Relaxed structures: Fm-3m Pt(111) on I4/m Nb5Te4(110)

12 cells of Pt(111) on 3 of Nb5Te4(110), with [3-2-1] along [1-1-1]; the film is strained by +3.6% and −3.1% in the plane and −0.2% along its normal. The learned potential PET-MAD placed the film on the substrate, for up to three pairs of terminations. DFT then relaxed up to 6 Å on each side of the interface, with the rest of the substrate held and the rest of the film rigid, and the same atoms of each slab alone.

The interface (Nb30Pt72Te24), relaxed in r2SCAN+rVV10:
126
Lattice="-1.8423 7.309 0 -11.0539 0 0 0 0 40.32" pbc="T T F"
Te -9.212 1.659 7.279
Te -5.527 1.659 7.279
Te -1.842 1.659 7.279
Te -11.055 4.812 8.042
Te -7.37 4.812 8.042
Te -3.686 4.812 8.042
Nb -9.214 6.927 7.977
Nb -5.529 6.927 7.977
Nb -1.844 6.927 7.977
Nb -11.054 2.356 9.399
Nb -7.37 2.356 9.399
Nb -3.685 2.356 9.399
Nb -9.212 0.103 9.921
Nb -5.527 0.103 9.921
Nb -1.842 0.103 9.921
Nb -9.21 5.101 10.255
Nb -5.526 5.101 10.255
Nb -1.841 5.101 10.255
Te -9.211 2.594 11.557
Te -5.527 2.594 11.557
Te -1.842 2.594 11.557
Nb -11.054 0.502 12.062
Nb -7.369 0.502 12.062
Nb -3.685 0.502 12.062
Te -11.054 5.667 12.343
Te -7.369 5.667 12.343
Te -3.685 5.667 12.343
Te -11.054 1.642 14.594
Te -7.369 1.642 14.594
Te -3.685 1.642 14.594
Nb -11.054 6.807 14.874
Nb -7.369 6.807 14.874
Nb -3.685 6.807 14.874
Te -5.531 4.75 15.395
Te -9.216 4.76 15.416
Te -1.839 4.765 15.433
Nb -9.221 2.246 16.594
Nb -1.829 2.241 16.598
Nb -5.517 2.254 16.603
Nb -9.222 7.268 17.108
Nb -5.516 7.27 17.097
Nb -1.837 7.264 17.112
Nb -3.715 4.946 17.539
Nb -7.353 4.968 17.527
Nb -11.033 4.966 17.573
Te -11.034 2.448 18.772
Te -3.685 2.422 18.779
Te -7.364 2.453 18.762
Nb -5.55 0.404 19.423
Nb -9.23 0.425 19.472
Nb -1.774 0.424 19.469
Te -5.523 5.527 19.544
Te -1.866 5.413 19.555
Te -9.192 5.491 19.573
Pt -6.978 1.892 21.457
Pt -4.207 1.897 21.497
Pt -9.715 1.946 21.672
Pt -1.447 1.924 21.696
Pt -1.799 6.893 21.686
Pt -8.447 4.296 21.838
Pt -5.655 4.258 21.809
Pt -2.863 4.282 21.843
Pt -10.1 6.77 21.798
Pt -4.543 6.792 21.811
Pt -11.2 4.271 21.925
Pt -7.311 6.794 21.856
Pt -9.588 0.254 24.046
Pt -5.554 2.646 23.975
Pt -8.298 2.655 24.027
Pt -6.829 0.268 24.076
Pt -4.056 0.267 24.089
Pt -1.288 0.251 24.056
Pt -11.08 2.656 24.107
Pt -2.809 2.665 24.051
Pt -9.844 5.118 24.137
Pt -7.079 5.106 24.097
Pt -4.326 5.109 24.092
Pt -1.568 5.135 24.121
Pt -10.953 1.077 26.316
Pt -8.196 1.087 26.315
Pt -5.435 1.101 26.32
Pt -2.666 1.091 26.322
Pt -9.697 3.509 26.344
Pt -6.941 3.502 26.309
Pt -4.195 3.509 26.314
Pt -1.427 3.517 26.34
Pt -11.255 5.965 26.339
Pt -8.479 5.964 26.336
Pt -5.726 5.957 26.331
Pt -2.974 5.96 26.33
Pt -9.592 1.931 28.561
Pt -6.829 1.931 28.561
Pt -4.065 1.931 28.561
Pt -1.302 1.931 28.561
Pt -11.128 4.367 28.561
Pt -8.364 4.367 28.561
Pt -5.601 4.367 28.561
Pt -2.837 4.367 28.561
Pt -12.663 6.803 28.561
Pt -9.899 6.803 28.561
Pt -7.136 6.803 28.561
Pt -4.372 6.803 28.561
Pt -9.444 0.331 30.8
Pt -6.68 0.331 30.8
Pt -3.917 0.331 30.8
Pt -1.153 0.331 30.8
Pt -10.979 2.767 30.8
Pt -8.216 2.767 30.8
Pt -5.452 2.767 30.8
Pt -2.689 2.767 30.8
Pt -9.751 5.203 30.8
Pt -6.987 5.203 30.8
Pt -4.224 5.203 30.8
Pt -1.46 5.203 30.8
Pt -10.827 1.172 33.073
Pt -8.063 1.172 33.073
Pt -5.3 1.172 33.073
Pt -2.537 1.172 33.073
Pt -9.599 3.608 33.073
Pt -6.835 3.608 33.073
Pt -4.072 3.608 33.073
Pt -1.308 3.608 33.073
Pt -11.134 6.045 33.073
Pt -8.37 6.045 33.073
Pt -5.607 6.045 33.073
Pt -2.844 6.045 33.073

The strained slab of Fm-3m Pt(111) alone (Pt72), relaxed in r2SCAN+rVV10:
72
Lattice="-1.8423 7.309 0 -11.0539 0 0 0 0 25.6" pbc="T T F"
Pt -9.728 1.8 7.202
Pt -6.964 1.8 7.202
Pt -4.202 1.801 7.202
Pt -1.439 1.802 7.203
Pt -11.262 4.236 7.202
Pt -8.5 4.237 7.202
Pt -5.737 4.238 7.202
Pt -2.973 4.237 7.202
Pt -10.036 6.674 7.202
Pt -7.272 6.673 7.202
Pt -4.507 6.673 7.202
Pt -1.745 6.674 7.203
Pt -9.563 0.217 9.466
Pt -6.799 0.217 9.466
Pt -4.036 0.217 9.466
Pt -1.273 0.217 9.466
Pt -11.098 2.653 9.466
Pt -8.335 2.654 9.466
Pt -5.572 2.654 9.466
Pt -2.808 2.654 9.467
Pt -9.87 5.09 9.466
Pt -7.107 5.09 9.466
Pt -4.343 5.09 9.466
Pt -1.579 5.089 9.466
Pt -10.952 1.064 11.695
Pt -8.188 1.064 11.694
Pt -5.425 1.064 11.694
Pt -2.661 1.064 11.695
Pt -9.723 3.501 11.694
Pt -6.96 3.501 11.694
Pt -4.197 3.501 11.695
Pt -1.433 3.501 11.695
Pt -11.259 5.937 11.695
Pt -8.496 5.937 11.694
Pt -5.732 5.937 11.694
Pt -2.968 5.937 11.695
Pt -9.572 1.901 13.922
Pt -6.808 1.901 13.922
Pt -4.045 1.901 13.922
Pt -1.281 1.901 13.922
Pt -11.107 4.337 13.922
Pt -8.343 4.337 13.922
Pt -5.58 4.337 13.922
Pt -2.816 4.337 13.922
Pt -12.642 6.774 13.922
Pt -9.879 6.774 13.922
Pt -7.115 6.774 13.922
Pt -4.352 6.774 13.922
Pt -9.423 0.301 16.16
Pt -6.66 0.301 16.16
Pt -3.896 0.301 16.16
Pt -1.133 0.301 16.16
Pt -10.958 2.737 16.16
Pt -8.195 2.737 16.16
Pt -5.431 2.737 16.16
Pt -2.668 2.737 16.16
Pt -9.73 5.173 16.16
Pt -6.967 5.173 16.16
Pt -4.203 5.173 16.16
Pt -1.44 5.173 16.16
Pt -10.806 1.142 18.434
Pt -8.043 1.142 18.434
Pt -5.279 1.142 18.434
Pt -2.516 1.142 18.434
Pt -9.578 3.579 18.434
Pt -6.814 3.579 18.434
Pt -4.051 3.579 18.434
Pt -1.288 3.579 18.434
Pt -11.113 6.015 18.434
Pt -8.35 6.015 18.434
Pt -5.586 6.015 18.434
Pt -2.823 6.015 18.434
